Hexagonal Mg4AsBr3Cl2 from first principles

This crystal was derived from Mg4AsCl5 (P-62m; itself a randomly generated crystal) by replacing 60% of the Cl by Br in an ordered pattern.

Method
The geometry is from r2SCAN (VASP, 450 eV cutoff) under symmetry constraints. Single-point runs followed with G0W0@PBEsol (VASP). Values from PBEsol (VASP) and the machine-learned potential PET-OMAD-S+D3(BJ) follow a separate relaxation.

Computing times, on virtual CPUs of a shared Intel Xeon server
Method | k-points | One run
r2SCAN (VASP) | 4×4×5 | not given
r2SCAN (GPAW) | 4×4×5 | 5 min on 2 CPUs
PBEsol (VASP) | 4×4×5 | not given
SCAN (VASP) | 4×4×5 | not given
HSE06 (VASP) | 2×2×3 | not given
G0W0@PBEsol (VASP) | 2×2×2 | not given
PET-OMAD-S+D3(BJ) | n/a | under 1 s on 1 CPU
One run is the wall time to compute the 10-atom cell from scratch, at fixed geometry with those k-points, plus any analysis of its bands, orbitals and charges, which differs between methods.

The G0W0@PBEsol gap is rough, as its k-mesh is coarse. The formation energy's elemental references include the Br2 molecule.

Structure
data_Mg4AsBr3Cl2
_symmetry_space_group_name_H-M 'P-62m'
_symmetry_Int_Tables_number 189
_cell_length_a 7.494
_cell_length_b 7.494
_cell_length_c 5.431
_cell_angle_alpha 90
_cell_angle_beta 90
_cell_angle_gamma 120
loop_
_atom_site_label
_atom_site_fract_x
_atom_site_fract_y
_atom_site_fract_z
Mg1 0 0.3363 0.5
Mg2 0 0 0
Br1 0 0.3559 0
Cl1 0.3333 0.6667 0.5
As1 0 0 0.5

Properties
Property | r2SCAN | G0W0@PBEsol | PBEsol | PET-OMAD-S+D3(BJ)
Band gap (eV) | 2.66 | 3.65 | 1.98 | n/a
Formation energy (eV/atom) | −1.545 | n/a | −1.346 | −1.398
Volume per atom (Å³) | 26.41 | n/a | 26.32 | 25.21
Mean static permittivity | n/a | n/a | 10.8 | n/a
Bulk modulus (GPa) | 34 | n/a | 32 | 35
Harmonic-mean electron mass (m_e) | 0.294 | n/a | 0.263 | n/a

In r2SCAN the gap is indirect; the valence edge is mainly Br p and As p.

Stability
At 0 K, PBEsol finds no imaginary vibration at the zone centre. Its r2SCAN energy of mixing from Mg4AsCl5 and Mg4AsBr5 in the P-62m structure is −6 meV/atom.